Relaxed surfaces of RhSi (P213)

Miller indices refer to the conventional cell with roughly a = 4.7 Å. A slab's termination, or an adsorbate's site, needn't be the most stable one. Unless it was free, the lattice is the bulk crystal's, which may come from another functional.

A (100) slab (8 Rh and 8 Si atoms), relaxed in RPBE:
16
Lattice="4.7412 0 0 0 4.7412 0 0 0 22.3811" pbc="T T F"
Si 0.784 1.713 7.342
Rh 1.564 4.016 7.297
Si 3.947 3.986 7.988
Rh 3.142 1.638 8.117
Rh 0.744 0.749 9.608
Si 1.631 3.128 9.569
Si 3.131 0.749 10.424
Rh 4.022 3.128 10.44
Rh 1.652 3.983 11.941
Si 0.76 1.622 11.958
Rh 3.115 1.621 12.774
Si 4.002 3.984 12.812
Rh 0.771 0.733 14.264
Si 1.576 3.126 14.393
Si 3.155 0.658 15.039
Rh 3.934 3.096 15.084

A (100) slab with H added as an adsorbate (1 H, 16 Rh and 16 Si atoms), relaxed in RPBE with the first 16 atoms held:
33
Lattice="4.7412 4.7412 0 -4.7412 4.7412 0 0 0 22.3811" pbc="T T F"
Rh -3.178 4.016 6.047
Rh 1.564 4.016 6.047
Si 0.784 1.713 6.092
Si 0.784 6.454 6.092
Si -0.795 3.986 6.738
Si 3.947 3.986 6.738
Rh -1.599 1.638 6.867
Rh -1.599 6.379 6.867
Si -3.11 3.128 8.319
Si 1.631 3.128 8.319
Rh 0.744 0.749 8.358
Rh 0.744 5.491 8.358
Rh -0.719 3.128 9.19
Si -1.61 5.49 9.174
Si 3.131 5.49 9.174
Rh -0.719 7.87 9.19
Si 0.762 1.625 10.71
Rh -3.081 3.984 10.678
Rh 1.647 3.988 10.679
Si 0.754 6.366 10.716
Rh -1.627 6.384 11.55
Rh 3.113 6.356 11.523
Si -0.752 3.986 11.565
Si -0.74 8.726 11.563
Rh -3.983 5.468 13.001
Rh 0.745 5.47 12.999
Si 1.576 3.135 13.135
Si 1.569 7.873 13.126
Rh -0.824 3.096 13.829
Si 3.152 5.409 13.811
Si -1.612 5.413 13.865
Rh -0.803 7.866 13.914
H -1.471 6.6 15.052

A (100) slab with H added as an adsorbate (1 H, 16 Rh and 16 Si atoms), relaxed in RPBE with the first 16 atoms held:
33
Lattice="4.7412 4.7412 0 -4.7412 4.7412 0 0 0 22.3811" pbc="T T F"
Rh -3.178 4.016 6.047
Rh 1.564 4.016 6.047
Si 0.784 1.713 6.092
Si 0.784 6.454 6.092
Si -0.795 3.986 6.738
Si 3.947 3.986 6.738
Rh -1.599 1.638 6.867
Rh -1.599 6.379 6.867
Si -3.11 3.128 8.319
Si 1.631 3.128 8.319
Rh 0.744 0.749 8.358
Rh 0.744 5.491 8.358
Rh -0.719 3.128 9.19
Si -1.61 5.49 9.174
Si 3.131 5.49 9.174
Rh -0.719 7.87 9.19
Si 0.765 1.626 10.707
Rh -3.066 3.996 10.686
Rh 1.643 3.979 10.684
Si 0.758 6.362 10.721
Rh 3.106 6.354 11.517
Si -0.731 8.717 11.542
Si -0.754 3.982 11.591
Rh -1.619 6.386 11.55
Rh -4.003 5.448 12.986
Rh 0.755 5.45 13.022
Si 1.569 3.094 13.189
Si 1.556 7.862 13.185
Rh -0.835 3.069 13.849
Si 3.143 5.365 13.776
Si -1.61 5.418 13.863
Rh -0.85 7.773 13.934
H -0.769 8.159 15.493

A (100) slab with H added as an adsorbate (1 H, 16 Rh and 16 Si atoms), relaxed in RPBE with the first 16 atoms held:
33
Lattice="4.7412 4.7412 0 -4.7412 4.7412 0 0 0 22.3811" pbc="T T F"
Rh -3.178 4.016 6.047
Rh 1.564 4.016 6.047
Si 0.784 1.713 6.092
Si 0.784 6.454 6.092
Si -0.795 3.986 6.738
Si 3.947 3.986 6.738
Rh -1.599 1.638 6.867
Rh -1.599 6.379 6.867
Si -3.11 3.128 8.319
Si 1.631 3.128 8.319
Rh 0.744 0.749 8.358
Rh 0.744 5.491 8.358
Rh -0.719 3.128 9.19
Si -1.61 5.49 9.174
Si 3.131 5.49 9.174
Rh -0.719 7.87 9.19
Si 0.765 1.626 10.71
Rh -3.079 3.989 10.672
Rh 1.65 3.972 10.685
Si 0.755 6.351 10.717
Rh -1.61 6.385 11.54
Rh 3.1 6.357 11.516
Si -0.744 3.981 11.562
Si -0.741 8.73 11.555
Rh 0.767 5.438 13.031
Rh -3.985 5.463 12.997
Si 1.567 7.859 13.123
Si 1.587 3.095 13.247
Rh -0.832 3.079 13.825
Si -1.61 5.384 13.801
Si 3.153 5.423 13.792
Rh -0.821 7.832 13.949
H 2.601 3.003 14.938
